Relaxed structures: P-31m Ta2N(10-10) on Fd-3m HfMo2(110)

3 cells of Ta2N(10-10) on 2 of HfMo2(110), with [1-210] along [1-10]; the film is strained by +2.0% and +0.9% in the plane and −1.4% along its normal. The learned potential PET-MAD placed the film on the substrate, for up to three pairs of terminations. DFT then relaxed up to 6 Å on each side of the interface, with the rest of the substrate held and the rest of the film rigid, and the same atoms of each slab alone.

The interface (20 Hf, 40 Mo, 27 N and 54 Ta atoms), relaxed in r2SCAN+rVV10:
141
Lattice="5.3282 0 0 0 15.0705 0 0 0 40.32" pbc="T T F"
Mo 2.666 2.74 7.283
Mo 2.666 10.275 7.283
Mo 1.298 0.85 8.308
Mo 4.041 0.853 8.306
Mo 1.298 8.385 8.308
Mo 4.041 8.388 8.306
Hf 0.001 3.635 8.373
Hf 2.668 5.571 8.367
Hf 0.001 11.17 8.373
Hf 2.668 13.107 8.367
Mo 0.006 6.586 9.479
Mo 0.006 14.121 9.479
Mo 2.665 2.81 9.68
Mo 2.665 10.345 9.68
Hf 2.665 0 10.921
Mo 1.316 4.734 10.934
Mo 4.012 4.734 10.933
Hf 2.665 7.535 10.921
Mo 1.316 12.27 10.934
Mo 4.012 12.269 10.933
Hf 5.327 1.858 10.96
Hf 5.327 9.393 10.96
Mo 2.663 2.843 12.276
Mo 5.326 6.585 12.276
Mo 2.663 10.378 12.276
Mo 5.326 14.12 12.276
Mo 1.332 0.942 13.588
Mo 3.996 0.942 13.588
Hf 0 3.768 13.588
Hf 2.664 5.651 13.588
Mo 1.332 8.477 13.588
Mo 3.996 8.477 13.588
Hf 0 11.303 13.588
Hf 2.664 13.187 13.588
Mo 2.651 2.833 14.905
Mo 0.046 6.6 14.941
Mo 2.676 10.352 14.916
Mo 5.274 14.126 14.935
Hf 5.28 1.874 16.131
Mo 1.383 4.761 16.25
Mo 4.028 4.756 16.224
Hf 0.051 9.391 16.176
Mo 1.28 12.284 16.223
Hf 2.559 0.001 16.274
Hf 2.755 7.529 16.317
Mo 3.923 12.279 16.255
Mo 2.639 2.799 17.512
Mo 2.689 10.354 17.562
Mo 0.266 6.58 17.736
Mo 4.994 14.119 17.718
Mo 0.811 1.042 18.622
Hf 5.293 3.773 18.571
Hf 0.066 11.31 18.621
Mo 4.439 8.544 18.701
Hf 3.111 5.768 19.137
Hf 2.131 13.424 19.086
Mo 3.65 0.857 19.416
Mo 1.614 8.45 19.427
Mo 2.155 3.05 19.961
Mo 3.114 10.935 19.969
Ta 4.529 13.351 20.939
Ta 0.744 5.767 20.952
N 2.761 14.579 20.953
Ta 0.946 0.67 21.136
N 2.608 4.665 21.149
Ta 4.255 8.389 21.245
Ta 4.478 3.443 21.26
N 2.475 9.455 21.255
Ta 0.702 10.638 21.288
Ta 1.805 13.268 22.445
Ta 3.574 0.777 22.478
N 0.008 2 22.579
Ta 1.737 3.273 22.633
Ta 3.446 5.844 22.596
N 5.228 6.99 22.553
Ta 1.646 8.193 22.645
N 5.277 12.116 22.555
Ta 3.449 10.879 22.692
Ta 4.433 13.345 24.038
N 2.643 14.556 24.026
Ta 0.887 0.755 24.071
Ta 4.38 3.225 24.122
N 2.604 4.551 24.111
Ta 0.779 5.775 24.09
Ta 4.365 8.265 24.133
N 2.569 9.528 24.118
Ta 0.818 10.853 24.131
Ta 3.521 0.769 25.577
Ta 1.72 3.258 25.626
N 5.27 4.519 25.618
Ta 3.486 5.781 25.619
Ta 1.714 8.281 25.63
N 5.273 9.544 25.617
Ta 3.5 10.798 25.63
Ta 1.751 13.292 25.565
N 5.3 14.563 25.598
Ta 0.855 0.776 27.113
N 2.619 2.008 27.114
Ta 4.378 3.238 27.117
Ta 0.855 5.799 27.113
N 2.619 7.031 27.114
Ta 4.378 8.262 27.117
Ta 0.855 10.823 27.113
N 2.619 12.055 27.114
Ta 4.378 13.285 27.117
Ta 3.495 0.751 28.608
Ta 1.736 3.26 28.605
N 5.281 4.518 28.607
Ta 3.495 5.774 28.608
Ta 1.736 8.283 28.605
N 5.281 9.541 28.607
Ta 3.495 10.798 28.608
Ta 1.736 13.307 28.605
N 5.281 14.565 28.607
Ta 0.82 0.758 30.128
Ta 4.409 3.255 30.126
N 2.616 4.519 30.125
Ta 0.82 5.782 30.128
Ta 4.409 8.278 30.126
N 2.616 9.542 30.125
Ta 0.82 10.805 30.128
Ta 4.409 13.302 30.126
N 2.616 14.566 30.125
Ta 3.528 0.794 31.629
Ta 1.707 3.216 31.622
Ta 3.528 5.817 31.629
Ta 1.707 8.239 31.622
Ta 3.528 10.841 31.629
Ta 1.707 13.263 31.622
N 5.284 2.007 31.716
N 5.284 7.03 31.716
N 5.284 12.054 31.716
Ta 0.897 0.527 32.973
Ta 4.337 3.484 32.965
Ta 0.897 5.551 32.973
Ta 4.337 8.508 32.965
Ta 0.897 10.574 32.973
Ta 4.337 13.531 32.965
N 2.614 4.514 33.104
N 2.614 9.537 33.104
N 2.614 14.561 33.104

The strained slab of P-31m Ta2N(10-10) alone (27 N and 54 Ta atoms), relaxed in r2SCAN+rVV10:
81
Lattice="5.3282 0 0 0 15.0705 0 0 0 25.6" pbc="T T F"
N 2.593 4.486 6.847
N 2.593 9.509 6.847
N 2.593 14.533 6.847
Ta 0.903 0.532 6.938
Ta 4.284 3.416 6.938
Ta 0.903 5.556 6.938
Ta 4.284 8.439 6.938
Ta 0.903 10.579 6.938
Ta 4.284 13.463 6.939
N 5.258 1.974 8.177
N 5.258 6.998 8.177
N 5.258 12.021 8.177
Ta 3.491 0.764 8.255
Ta 1.696 3.183 8.256
Ta 3.491 5.787 8.255
Ta 1.696 8.207 8.255
Ta 3.491 10.811 8.255
Ta 1.696 13.23 8.255
Ta 0.802 0.723 9.76
Ta 4.386 3.225 9.761
N 2.594 4.486 9.79
Ta 0.802 5.746 9.76
Ta 4.386 8.249 9.761
N 2.594 9.509 9.79
Ta 0.802 10.77 9.76
Ta 4.386 13.273 9.761
N 2.593 14.533 9.79
Ta 3.479 0.725 11.29
Ta 1.708 3.223 11.29
N 5.257 4.486 11.303
Ta 3.479 5.749 11.29
Ta 1.708 8.247 11.29
N 5.257 9.509 11.303
Ta 3.479 10.772 11.29
Ta 1.708 13.27 11.29
N 5.258 14.533 11.303
Ta 0.831 0.743 12.799
N 2.595 1.976 12.8
Ta 4.354 3.206 12.803
Ta 0.831 5.767 12.799
N 2.595 6.999 12.8
Ta 4.354 8.229 12.803
Ta 0.831 10.79 12.799
N 2.595 12.023 12.8
Ta 4.354 13.253 12.803
Ta 3.472 0.718 14.294
Ta 1.712 3.228 14.291
N 5.257 4.485 14.293
Ta 3.472 5.742 14.294
Ta 1.712 8.251 14.291
N 5.257 9.509 14.293
Ta 3.472 10.765 14.294
Ta 1.712 13.275 14.291
N 5.257 14.533 14.293
Ta 0.797 0.726 15.814
Ta 4.386 3.222 15.812
N 2.592 4.486 15.811
Ta 0.797 5.749 15.814
Ta 4.386 8.246 15.812
N 2.592 9.51 15.811
Ta 0.797 10.773 15.814
Ta 4.386 13.269 15.812
N 2.592 14.533 15.811
Ta 3.505 0.762 17.315
Ta 1.684 3.184 17.308
Ta 3.505 5.785 17.315
Ta 1.684 8.207 17.308
Ta 3.505 10.809 17.315
Ta 1.684 13.231 17.308
N 5.26 1.974 17.402
N 5.26 6.998 17.402
N 5.26 12.021 17.402
Ta 0.873 0.495 18.659
Ta 4.313 3.452 18.651
Ta 0.873 5.519 18.659
Ta 4.313 8.475 18.651
Ta 0.873 10.542 18.659
Ta 4.313 13.499 18.651
N 2.591 4.482 18.79
N 2.591 9.505 18.79
N 2.591 14.528 18.79

The interface (20 Hf, 40 Mo, 27 N and 54 Ta atoms), relaxed in r2SCAN+rVV10:
141
Lattice="5.3282 0 0 0 15.0705 0 0 0 40.32" pbc="T T F"
Mo 2.678 2.856 7.404
Mo 0.01 6.558 7.399
Mo 2.678 10.391 7.404
Mo 0.01 14.093 7.399
Mo 1.338 0.939 8.496
Mo 4 0.94 8.5
Mo 1.338 8.474 8.496
Mo 4 8.476 8.5
Hf 0.005 3.778 8.572
Hf 2.67 5.647 8.567
Hf 0.005 11.313 8.572
Hf 2.67 13.182 8.567
Mo 2.667 2.85 9.85
Mo 2.667 10.386 9.85
Mo 0.004 6.57 9.851
Mo 0.004 14.105 9.851
Hf 2.665 0.003 11.166
Hf 0 1.888 11.167
Mo 1.333 4.71 11.187
Mo 3.997 4.71 11.185
Hf 2.665 7.538 11.166
Hf 0 9.423 11.167
Mo 1.333 12.245 11.187
Mo 3.997 12.246 11.185
Mo 2.664 2.826 12.49
Mo 0 6.593 12.49
Mo 2.664 10.361 12.49
Mo 0 14.129 12.49
Mo 1.332 0.942 13.822
Mo 3.996 0.942 13.822
Hf 0 3.768 13.822
Hf 2.664 5.651 13.822
Mo 1.332 8.477 13.822
Mo 3.996 8.477 13.822
Hf 0 11.303 13.822
Hf 2.664 13.187 13.822
Mo 2.713 2.818 15.156
Mo 0.036 6.594 15.154
Mo 2.613 10.373 15.164
Mo 5.3 14.113 15.153
Hf 0.055 1.921 16.441
Hf 2.659 7.519 16.407
Hf 2.711 15.041 16.369
Mo 1.531 4.666 16.508
Mo 4.202 4.675 16.45
Hf 5.277 9.449 16.475
Mo 1.16 12.247 16.534
Mo 3.839 12.252 16.505
Mo 0.331 6.657 17.847
Mo 2.376 10.431 17.915
Mo 5.029 14.137 17.919
Mo 3.013 2.784 17.984
Mo 1.53 0.812 18.528
Mo 3.753 8.529 18.72
Hf 3.283 5.62 18.866
Hf 2.144 13.236 19.149
Hf 4.908 11.238 19.186
Hf 0.702 3.719 19.28
Mo 4.362 1.048 19.485
Mo 1.146 8.434 19.514
Ta 2.222 10.887 20.843
N 0.584 12.264 20.834
N 0.17 2.298 20.94
Ta 4.297 13.685 20.918
Ta 1.973 1.037 21.038
Ta 3.62 3.419 20.996
N 0.346 7.322 21.148
Ta 1.977 6.079 21.172
Ta 3.882 8.318 21.17
Ta 4.86 11.009 22.401
Ta 1.403 13.476 22.388
N 3.053 14.769 22.428
Ta 4.72 1.013 22.462
Ta 1.103 3.537 22.461
N 2.92 4.73 22.504
Ta 4.722 5.939 22.454
N 3.068 9.795 22.476
Ta 1.218 8.627 22.56
N 0.412 12.282 23.946
Ta 2.098 0.938 23.971
N 0.306 2.238 23.991
Ta 3.836 3.509 24.006
Ta 2.102 5.995 24.021
N 0.328 7.249 24.001
Ta 3.912 8.556 24.021
Ta 2.194 11.038 23.957
Ta 3.964 13.548 23.952
Ta 4.771 0.955 25.494
N 2.995 2.218 25.497
Ta 1.214 3.486 25.495
Ta 4.784 5.984 25.498
N 3.022 7.259 25.512
Ta 1.248 8.517 25.519
Ta 4.833 11.021 25.464
N 3.046 12.289 25.488
Ta 1.272 13.57 25.464
Ta 2.116 0.953 27.006
Ta 3.921 3.514 27.002
N 0.357 4.746 27.002
Ta 2.116 5.976 27.006
Ta 3.921 8.537 27.002
N 0.357 9.77 27.002
Ta 2.116 11 27.006
Ta 3.921 13.561 27.002
N 0.357 14.793 27.002
Ta 4.803 0.975 28.494
N 3.019 2.232 28.495
Ta 1.234 3.489 28.496
Ta 4.803 5.998 28.494
N 3.019 7.256 28.495
Ta 1.234 8.512 28.496
Ta 4.803 11.022 28.494
N 3.019 12.279 28.495
Ta 1.234 13.536 28.496
Ta 2.148 0.969 30.015
N 0.354 2.233 30.013
Ta 3.887 3.496 30.016
Ta 2.148 5.993 30.015
N 0.354 7.257 30.013
Ta 3.887 8.52 30.016
Ta 2.148 11.016 30.015
N 0.354 12.28 30.013
Ta 3.887 13.543 30.016
Ta 4.774 0.93 31.511
Ta 1.266 3.532 31.518
Ta 4.774 5.954 31.511
Ta 1.266 8.556 31.518
Ta 4.774 10.977 31.511
Ta 1.266 13.579 31.518
N 3.022 4.745 31.605
N 3.022 9.768 31.605
N 3.022 14.792 31.605
Ta 2.075 1.199 32.854
Ta 3.963 3.265 32.861
Ta 2.075 6.222 32.854
Ta 3.963 8.289 32.861
Ta 2.075 11.246 32.854
Ta 3.963 13.312 32.861
N 0.353 2.228 32.993
N 0.353 7.252 32.993
N 0.353 12.275 32.993

The interface (20 Hf, 40 Mo, 27 N and 54 Ta atoms), relaxed in r2SCAN+rVV10:
141
Lattice="5.3282 0 0 0 15.0705 0 0 0 38.4" pbc="T T F"
Mo 1.347 4.705 6.613
Mo 4.012 4.718 6.62
Mo 1.347 12.24 6.613
Mo 4.012 12.253 6.62
Hf 0.004 1.959 6.665
Hf 2.664 7.462 6.666
Hf 0.004 9.494 6.665
Hf 2.664 14.997 6.666
Mo 2.671 2.848 7.752
Mo 0.002 6.579 7.758
Mo 2.671 10.383 7.752
Mo 0.002 14.114 7.758
Mo 1.33 0.94 9.122
Mo 3.995 0.946 9.122
Mo 1.33 8.475 9.122
Mo 3.995 8.481 9.122
Hf 0.001 3.805 9.178
Hf 2.663 5.62 9.179
Hf 0.001 11.34 9.178
Hf 2.663 13.156 9.179
Mo 2.662 2.804 10.504
Mo 5.327 6.613 10.505
Mo 2.662 10.339 10.504
Mo 5.327 14.148 10.505
Hf 2.664 0 11.804
Hf 0 1.884 11.804
Mo 1.332 4.71 11.804
Mo 3.996 4.71 11.804
Hf 2.664 7.535 11.804
Hf 0 9.419 11.804
Mo 1.332 12.245 11.804
Mo 3.996 12.245 11.804
Mo 2.664 2.826 13.136
Mo 0 6.593 13.136
Mo 2.664 10.361 13.136
Mo 0 14.129 13.136
Mo 1.383 8.448 14.402
Mo 4.036 8.448 14.397
Hf 0.023 11.337 14.404
Mo 1.301 0.946 14.542
Mo 3.958 0.931 14.521
Hf 5.315 3.772 14.52
Hf 2.685 5.61 14.477
Hf 2.663 13.22 14.494
Mo 2.706 10.34 15.698
Mo 0.106 6.609 15.822
Mo 0 14.102 15.84
Mo 2.573 2.795 15.912
Hf 0.024 9.473 16.847
Hf 2.893 7.495 16.964
Hf 5.084 1.899 17.125
Mo 1.434 12.071 17.104
Mo 4.047 12.128 17.071
Mo 1.197 4.878 17.182
Mo 4.026 4.711 17.269
Hf 2.577 15.022 17.428
Mo 2.729 10.179 18.392
Mo 1.828 2.768 18.533
Mo 0.196 13.693 18.507
Mo 0.756 7.682 18.634
Ta 0.093 10.622 19.691
N 1.823 14.435 19.738
Ta 3.256 12.948 19.756
Ta 0.247 0.765 19.854
Ta 0.18 5.475 19.878
Ta 3.629 8.114 19.876
N 1.715 9.175 19.894
Ta 3.829 3.316 19.963
N 1.919 4.317 19.991
Ta 2.773 0.563 21.235
N 4.41 11.824 21.24
N 4.52 1.831 21.337
N 4.495 6.779 21.337
Ta 2.684 10.554 21.322
Ta 0.768 13.154 21.261
Ta 1.065 3.022 21.411
Ta 2.759 5.58 21.371
Ta 0.93 8 21.428
Ta 0.047 0.547 22.831
Ta 0.003 10.634 22.803
Ta 3.554 13.094 22.794
N 1.812 14.366 22.791
Ta 3.636 3.016 22.888
N 1.867 4.332 22.894
Ta 0.054 5.573 22.88
Ta 3.6 8.069 22.872
N 1.796 9.36 22.852
Ta 2.693 0.564 24.328
Ta 0.918 13.084 24.322
N 4.467 14.356 24.337
Ta 0.94 3.07 24.39
N 4.485 4.317 24.387
Ta 2.723 5.591 24.384
Ta 0.929 8.095 24.377
N 4.48 9.365 24.353
Ta 2.694 10.619 24.352
Ta 0.052 0.582 25.865
N 1.816 1.814 25.866
Ta 3.576 3.044 25.869
Ta 0.052 5.605 25.865
N 1.816 6.837 25.866
Ta 3.576 8.068 25.869
Ta 0.052 10.629 25.865
N 1.816 11.861 25.866
Ta 3.576 13.091 25.869
Ta 2.693 0.556 27.36
Ta 0.933 3.066 27.357
N 4.478 4.324 27.359
Ta 2.693 5.58 27.36
Ta 0.933 8.089 27.357
N 4.478 9.347 27.359
Ta 2.693 10.604 27.36
Ta 0.933 13.113 27.357
N 4.478 14.371 27.359
Ta 0.018 0.564 28.879
Ta 3.607 3.061 28.878
N 1.813 4.324 28.877
Ta 0.018 5.587 28.879
Ta 3.607 8.084 28.878
N 1.813 9.348 28.877
Ta 0.018 10.611 28.879
Ta 3.607 13.107 28.878
N 1.813 14.371 28.877
Ta 2.725 0.6 30.381
Ta 0.905 3.022 30.374
Ta 2.725 5.623 30.381
Ta 0.905 8.045 30.374
Ta 2.725 10.647 30.381
Ta 0.905 13.069 30.374
N 4.481 1.812 30.468
N 4.481 6.836 30.468
N 4.481 11.86 30.468
Ta 0.094 0.333 31.724
Ta 3.534 3.29 31.717
Ta 0.094 5.357 31.724
Ta 3.534 8.313 31.717
Ta 0.094 10.38 31.724
Ta 3.534 13.337 31.717
N 1.812 4.319 31.856
N 1.812 9.343 31.856
N 1.812 14.367 31.856
